Relaxed structures from a DFT study of the reaction MoO2Cl* → MoO2* + Cl* (further dissociation; following MoO2Cl2 → MoO2Cl* + Cl*; the grafted Mo is bonded to three Ir of the surface) on bare Ir(111)

They can include metastable forms and reference structures, such as a clean host or a free molecule. Learned potentials proposed many of the starting structures, and made any amorphous part.

A slab (Cl2Ir64MoO2), relaxed in r2SCAN+rVV10 with the first 32 atoms held:
69
Lattice="10.8437 0 0 -5.4218 9.3909 0 0 0 22.5" pbc="T T F"
Ir 0 1.565 6
Ir 2.711 1.565 6
Ir 5.422 1.565 6
Ir 8.133 1.565 6
Ir -1.355 3.913 6
Ir 1.355 3.913 6
Ir 4.066 3.913 6
Ir 6.777 3.913 6
Ir -2.711 6.261 6
Ir 0 6.261 6
Ir 2.711 6.261 6
Ir 5.422 6.261 6
Ir -4.066 8.608 6
Ir -1.355 8.608 6
Ir 1.355 8.608 6
Ir 4.066 8.608 6
Ir 1.355 0.783 8.213
Ir 4.066 0.783 8.213
Ir 6.777 0.783 8.213
Ir 9.488 0.783 8.213
Ir 0 3.13 8.213
Ir 2.711 3.13 8.213
Ir 5.422 3.13 8.213
Ir 8.133 3.13 8.213
Ir -1.356 5.478 8.213
Ir 1.355 5.478 8.213
Ir 4.066 5.478 8.213
Ir 6.777 5.478 8.213
Ir -2.711 7.826 8.213
Ir 0 7.826 8.213
Ir 2.711 7.826 8.213
Ir 5.422 7.826 8.213
Ir -0.002 0.01 10.378
Ir 2.71 0.004 10.386
Ir 5.417 0 10.385
Ir 8.132 0 10.378
Ir 1.367 2.347 10.42
Ir 4.061 2.349 10.385
Ir 6.752 2.338 10.419
Ir -1.358 2.363 10.401
Ir -2.691 4.689 10.415
Ir 0.003 4.695 10.409
Ir 2.698 4.696 10.384
Ir 5.414 4.697 10.383
Ir -4.067 7.042 10.374
Ir 1.343 7.036 10.405
Ir 4.056 7.039 10.378
Ir -1.342 7.053 10.451
Ir -0.008 1.527 12.559
Ir 8.127 1.54 12.558
Ir 2.673 1.586 12.585
Ir 5.456 1.594 12.593
Ir -1.423 3.879 12.646
Ir 1.399 3.897 12.649
Ir 4.064 3.947 12.557
Ir 6.756 3.929 12.561
Ir -2.754 6.271 12.559
Ir 2.748 6.277 12.559
Ir 5.423 6.264 12.564
Ir -4.103 8.586 12.556
Ir -1.374 8.589 12.585
Ir 1.396 8.621 12.553
Ir 4.069 8.608 12.562
Ir 0.003 6.329 12.651
Cl 4.052 0.776 14.492
Mo 0.273 4.534 14.738
O -1.35 3.831 14.755
O 0.083 6.295 14.76
Cl 1.571 3.766 16.418

A slab (Cl2Ir64MoO2), relaxed in r2SCAN+rVV10 with the first 32 atoms held:
69
Lattice="10.8437 0 0 -5.4218 9.3909 0 0 0 22.5" pbc="T T F"
Ir 0 1.565 6
Ir 2.711 1.565 6
Ir 5.422 1.565 6
Ir 8.133 1.565 6
Ir -1.355 3.913 6
Ir 1.355 3.913 6
Ir 4.066 3.913 6
Ir 6.777 3.913 6
Ir -2.711 6.261 6
Ir 0 6.261 6
Ir 2.711 6.261 6
Ir 5.422 6.261 6
Ir -4.066 8.608 6
Ir -1.355 8.608 6
Ir 1.355 8.608 6
Ir 4.066 8.608 6
Ir 1.355 0.783 8.213
Ir 4.066 0.783 8.213
Ir 6.777 0.783 8.213
Ir 9.488 0.783 8.213
Ir 0 3.13 8.213
Ir 2.711 3.13 8.213
Ir 5.422 3.13 8.213
Ir 8.133 3.13 8.213
Ir -1.356 5.478 8.213
Ir 1.355 5.478 8.213
Ir 4.066 5.478 8.213
Ir 6.777 5.478 8.213
Ir -2.711 7.826 8.213
Ir 0 7.826 8.213
Ir 2.711 7.826 8.213
Ir 5.422 7.826 8.213
Ir -0.003 0.026 10.418
Ir 2.711 0.005 10.384
Ir 5.417 0.012 10.378
Ir 8.129 0.001 10.377
Ir -1.358 2.352 10.384
Ir 1.356 2.351 10.384
Ir 4.068 2.358 10.382
Ir 6.774 2.361 10.406
Ir 0.002 4.693 10.386
Ir 2.696 4.684 10.42
Ir 5.418 4.693 10.409
Ir -1.361 7.043 10.375
Ir 1.359 7.04 10.376
Ir 4.075 7.036 10.403
Ir 6.757 7.031 10.412
Ir 8.127 4.68 10.451
Ir 0.005 1.521 12.592
Ir 2.741 1.549 12.559
Ir 5.416 1.526 12.559
Ir 8.123 1.526 12.552
Ir -1.364 3.937 12.581
Ir 1.392 3.935 12.589
Ir 4.032 3.882 12.648
Ir -2.681 6.293 12.559
Ir 0 6.303 12.556
Ir 2.68 6.287 12.558
Ir 5.427 6.335 12.646
Ir -4.043 8.62 12.56
Ir -1.351 8.606 12.563
Ir 1.356 8.607 12.562
Ir 4.049 8.623 12.558
Ir 6.835 3.878 12.651
Cl 0.007 3.147 14.492
Mo 5.14 4.539 14.738
O 6.76 3.822 14.76
O 5.349 6.297 14.754
Cl 3.824 3.805 16.419

A slab (Cl2Ir64MoO2), relaxed in r2SCAN+rVV10 with the first 32 atoms held:
69
Lattice="10.8437 0 0 -5.4218 9.3909 0 0 0 22.5" pbc="T T F"
Ir 0 1.565 6
Ir 2.711 1.565 6
Ir 5.422 1.565 6
Ir 8.133 1.565 6
Ir -1.355 3.913 6
Ir 1.355 3.913 6
Ir 4.066 3.913 6
Ir 6.777 3.913 6
Ir -2.711 6.261 6
Ir 0 6.261 6
Ir 2.711 6.261 6
Ir 5.422 6.261 6
Ir -4.066 8.608 6
Ir -1.355 8.608 6
Ir 1.355 8.608 6
Ir 4.066 8.608 6
Ir 1.355 0.783 8.213
Ir 4.066 0.783 8.213
Ir 6.777 0.783 8.213
Ir 9.488 0.783 8.213
Ir 0 3.13 8.213
Ir 2.711 3.13 8.213
Ir 5.422 3.13 8.213
Ir 8.133 3.13 8.213
Ir -1.356 5.478 8.213
Ir 1.355 5.478 8.213
Ir 4.066 5.478 8.213
Ir 6.777 5.478 8.213
Ir -2.711 7.826 8.213
Ir 0 7.826 8.213
Ir 2.711 7.826 8.213
Ir 5.422 7.826 8.213
Ir 2.703 0.023 10.413
Ir 8.133 -0.001 10.385
Ir -1.346 2.345 10.405
Ir 4.051 2.345 10.401
Ir 6.776 2.35 10.377
Ir 1.354 2.352 10.411
Ir -2.705 4.695 10.378
Ir 0.003 4.688 10.384
Ir 2.702 4.714 10.419
Ir 5.411 4.693 10.376
Ir -4.067 7.048 10.374
Ir -1.353 7.04 10.384
Ir 1.355 7.042 10.385
Ir 4.063 7.043 10.387
Ir 0.017 9.381 10.417
Ir 10.825 0.012 10.451
Ir 2.773 1.524 12.646
Ir 5.443 1.571 12.558
Ir 8.102 1.595 12.552
Ir -1.386 3.936 12.559
Ir 4.105 3.927 12.558
Ir 6.777 3.914 12.562
Ir 1.347 3.958 12.65
Ir -0.03 6.243 12.558
Ir 2.713 6.219 12.588
Ir 5.459 6.239 12.557
Ir -2.714 6.258 12.564
Ir -4.053 8.564 12.559
Ir -1.358 8.586 12.56
Ir 1.311 8.627 12.589
Ir 4.091 8.601 12.585
Ir -0.059 1.533 12.651
Cl 2.727 7.812 14.493
Mo 1.356 2.67 14.739
O -0.072 1.62 14.757
O 2.779 1.618 14.757
Cl 1.366 4.178 16.418

A slab (Cl2Ir64MoO2), relaxed in r2SCAN+rVV10 with the first 32 atoms held:
69
Lattice="10.8437 0 0 -5.4218 9.3909 0 0 0 22.5" pbc="T T F"
Ir 0 1.565 6
Ir 2.711 1.565 6
Ir 5.422 1.565 6
Ir 8.133 1.565 6
Ir -1.356 3.913 6
Ir 1.356 3.913 6
Ir 4.066 3.913 6
Ir 6.777 3.913 6
Ir -2.711 6.261 6
Ir 0 6.261 6
Ir 2.711 6.261 6
Ir 5.422 6.261 6
Ir -4.066 8.608 6
Ir -1.356 8.608 6
Ir 1.356 8.608 6
Ir 4.066 8.608 6
Ir 1.356 0.783 8.214
Ir 4.066 0.783 8.214
Ir 6.777 0.783 8.214
Ir 9.488 0.783 8.214
Ir 0 3.13 8.214
Ir 2.711 3.13 8.214
Ir 5.422 3.13 8.214
Ir 8.133 3.13 8.214
Ir -1.356 5.478 8.214
Ir 1.356 5.478 8.214
Ir 4.066 5.478 8.214
Ir 6.777 5.478 8.214
Ir -2.711 7.826 8.214
Ir 0 7.826 8.214
Ir 2.711 7.826 8.214
Ir 5.422 7.826 8.214
Ir 0.002 0.005 10.38
Ir 2.713 0.01 10.379
Ir 5.419 0.013 10.408
Ir 8.13 0.004 10.38
Ir -1.353 2.347 10.385
Ir 4.063 2.345 10.413
Ir 6.754 2.341 10.419
Ir 1.363 2.374 10.42
Ir 0.003 4.693 10.379
Ir 2.717 4.692 10.408
Ir 5.404 4.681 10.416
Ir 8.127 4.693 10.376
Ir -1.339 7.042 10.412
Ir 1.353 7.044 10.381
Ir 4.042 7.034 10.415
Ir 6.773 7.047 10.383
Ir -0.004 1.55 12.567
Ir 5.491 1.534 12.649
Ir 8.158 1.561 12.562
Ir -1.386 3.899 12.557
Ir 1.317 3.883 12.581
Ir 6.811 3.934 12.558
Ir 4.096 3.974 12.643
Ir -2.719 6.259 12.563
Ir -0.043 6.283 12.584
Ir 2.747 6.31 12.586
Ir 5.449 6.285 12.561
Ir -4.067 8.609 12.562
Ir -1.374 8.58 12.557
Ir 1.382 8.624 12.551
Ir 4.08 8.623 12.564
Ir 2.664 1.519 12.654
Cl 1.32 5.505 14.482
Mo 3.78 2.187 14.739
O 4.018 3.944 14.738
O 5.389 1.455 14.761
Cl 2.465 1.5 16.438

A slab (Cl2Ir64MoO2), relaxed in r2SCAN+rVV10 with the first 32 atoms held:
69
Lattice="10.8437 0 0 -5.4218 9.3909 0 0 0 22.5" pbc="T T F"
Ir 0 1.565 6
Ir 2.711 1.565 6
Ir 5.422 1.565 6
Ir 8.133 1.565 6
Ir -1.356 3.913 6
Ir 1.356 3.913 6
Ir 4.066 3.913 6
Ir 6.777 3.913 6
Ir -2.711 6.261 6
Ir 0 6.261 6
Ir 2.711 6.261 6
Ir 5.422 6.261 6
Ir -4.066 8.608 6
Ir -1.356 8.608 6
Ir 1.356 8.608 6
Ir 4.066 8.608 6
Ir 1.356 0.783 8.214
Ir 4.066 0.783 8.214
Ir 6.777 0.783 8.214
Ir 9.488 0.783 8.214
Ir 0 3.13 8.214
Ir 2.711 3.13 8.214
Ir 5.422 3.13 8.214
Ir 8.133 3.13 8.214
Ir -1.356 5.478 8.214
Ir 1.356 5.478 8.214
Ir 4.066 5.478 8.214
Ir 6.777 5.478 8.214
Ir -2.711 7.826 8.214
Ir 0 7.826 8.214
Ir 2.711 7.826 8.214
Ir 5.422 7.826 8.214
Ir 0.002 0.002 10.38
Ir 5.411 0.013 10.385
Ir 9.485 2.346 10.389
Ir 1.352 2.379 10.407
Ir 4.067 2.351 10.413
Ir 6.772 2.355 10.372
Ir 0.002 4.694 10.382
Ir 2.721 4.685 10.412
Ir 5.406 4.708 10.445
Ir 8.126 4.691 10.38
Ir -1.337 7.044 10.419
Ir 1.351 7.05 10.385
Ir 4.045 7.035 10.419
Ir 6.774 7.046 10.384
Ir -2.73 9.39 10.419
Ir 2.726 9.383 10.413
Ir -0.007 1.587 12.561
Ir 8.123 1.572 12.565
Ir -1.385 3.895 12.559
Ir 1.332 3.878 12.578
Ir 4.081 3.945 12.627
Ir 6.807 3.91 12.558
Ir -2.689 6.236 12.558
Ir 5.445 6.235 12.587
Ir -0.041 6.28 12.589
Ir 2.71 6.28 12.574
Ir -4.038 8.608 12.585
Ir -1.351 8.6 12.576
Ir 1.353 8.632 12.562
Ir 4.029 8.645 12.587
Ir 2.641 1.519 12.657
Ir 5.497 1.523 12.656
Cl 1.357 5.5 14.489
Cl 5.438 7.812 14.495
Mo 4.066 1.942 14.634
O 4.05 3.745 14.718
O 4.051 0.99 16.036

A slab (Cl2Ir64MoO2), relaxed in r2SCAN+rVV10 with the first 32 atoms held:
69
Lattice="10.8437 0 0 -5.4218 9.3909 0 0 0 22.5" pbc="T T F"
Ir 0 1.565 6
Ir 2.711 1.565 6
Ir 5.422 1.565 6
Ir 8.133 1.565 6
Ir -1.356 3.913 6
Ir 1.356 3.913 6
Ir 4.066 3.913 6
Ir 6.777 3.913 6
Ir -2.711 6.261 6
Ir 0 6.261 6
Ir 2.711 6.261 6
Ir 5.422 6.261 6
Ir -4.066 8.608 6
Ir -1.356 8.608 6
Ir 1.356 8.608 6
Ir 4.066 8.608 6
Ir 1.356 0.783 8.214
Ir 4.066 0.783 8.214
Ir 6.777 0.783 8.214
Ir 9.488 0.783 8.214
Ir 0 3.13 8.214
Ir 2.711 3.13 8.214
Ir 5.422 3.13 8.214
Ir 8.133 3.13 8.214
Ir -1.356 5.478 8.214
Ir 1.356 5.478 8.214
Ir 4.066 5.478 8.214
Ir 6.777 5.478 8.214
Ir -2.711 7.826 8.214
Ir 0 7.826 8.214
Ir 2.711 7.826 8.214
Ir 5.422 7.826 8.214
Ir 0.001 0.003 10.381
Ir 2.716 0.011 10.382
Ir 5.413 0.012 10.389
Ir 8.128 0.004 10.383
Ir 4.065 2.35 10.412
Ir 6.791 2.343 10.409
Ir 9.486 2.344 10.392
Ir 1.332 2.367 10.443
Ir 0.002 4.695 10.381
Ir 2.722 4.685 10.412
Ir 5.404 4.684 10.409
Ir 8.125 4.693 10.381
Ir -1.339 7.047 10.422
Ir 1.35 7.049 10.386
Ir 6.774 7.047 10.382
Ir 4.039 7.06 10.449
Ir 0.025 1.572 12.591
Ir 8.095 1.588 12.586
Ir -1.387 3.933 12.551
Ir 1.336 3.891 12.577
Ir 6.794 3.933 12.557
Ir 4.09 3.954 12.624
Ir -2.722 6.257 12.564
Ir -0.045 6.279 12.587
Ir 2.734 6.283 12.588
Ir 5.448 6.27 12.563
Ir -4.047 8.576 12.559
Ir -1.364 8.6 12.577
Ir 1.337 8.614 12.555
Ir 4.074 8.577 12.589
Ir 2.645 1.501 12.659
Ir 5.482 1.521 12.659
Cl 9.491 0.791 14.506
Cl 1.353 5.487 14.493
Mo 4.065 1.949 14.64
O 4.052 3.75 14.718
O 4.072 1.008 16.048

A slab (Cl2Ir64MoO2), relaxed in r2SCAN+rVV10 with the first 32 atoms held:
69
Lattice="10.8437 0 0 -5.4218 9.3909 0 0 0 22.5" pbc="T T F"
Ir 0 1.565 6
Ir 2.711 1.565 6
Ir 5.422 1.565 6
Ir 8.133 1.565 6
Ir -1.356 3.913 6
Ir 1.356 3.913 6
Ir 4.066 3.913 6
Ir 6.777 3.913 6
Ir -2.711 6.261 6
Ir 0 6.261 6
Ir 2.711 6.261 6
Ir 5.422 6.261 6
Ir -4.066 8.608 6
Ir -1.356 8.608 6
Ir 1.356 8.608 6
Ir 4.066 8.608 6
Ir 1.356 0.783 8.214
Ir 4.066 0.783 8.214
Ir 6.777 0.783 8.214
Ir 9.488 0.783 8.214
Ir 0 3.13 8.214
Ir 2.711 3.13 8.214
Ir 5.422 3.13 8.214
Ir 8.133 3.13 8.214
Ir -1.356 5.478 8.214
Ir 1.356 5.478 8.214
Ir 4.066 5.478 8.214
Ir 6.777 5.478 8.214
Ir -2.711 7.826 8.214
Ir 0 7.826 8.214
Ir 2.711 7.826 8.214
Ir 5.422 7.826 8.214
Ir 2.713 0.013 10.389
Ir 5.387 0 10.425
Ir 8.126 0.004 10.375
Ir 9.485 2.346 10.385
Ir 1.352 2.38 10.403
Ir 4.065 2.352 10.415
Ir 6.773 2.354 10.373
Ir -2.722 4.717 10.414
Ir 0.002 4.694 10.381
Ir 2.72 4.688 10.413
Ir 5.404 4.682 10.412
Ir -1.342 7.042 10.423
Ir 4.041 7.035 10.413
Ir 6.774 7.045 10.382
Ir 1.351 7.051 10.385
Ir -5.397 9.38 10.412
Ir 2.642 1.537 12.647
Ir -0.01 1.561 12.567
Ir 8.139 1.56 12.562
Ir -1.379 3.882 12.557
Ir 1.327 3.872 12.577
Ir 6.797 3.903 12.557
Ir 4.087 3.958 12.626
Ir -2.72 6.206 12.591
Ir -0.007 6.259 12.572
Ir 2.744 6.305 12.591
Ir 5.411 6.263 12.553
Ir -4.114 8.613 12.591
Ir -1.319 8.615 12.604
Ir 1.382 8.635 12.561
Ir 4.061 8.625 12.562
Ir 5.514 1.534 12.661
Cl 1.342 5.498 14.485
Cl -2.732 7.731 14.494
Mo 4.053 1.96 14.629
O 4.036 3.76 14.717
O 3.98 1.016 16.035
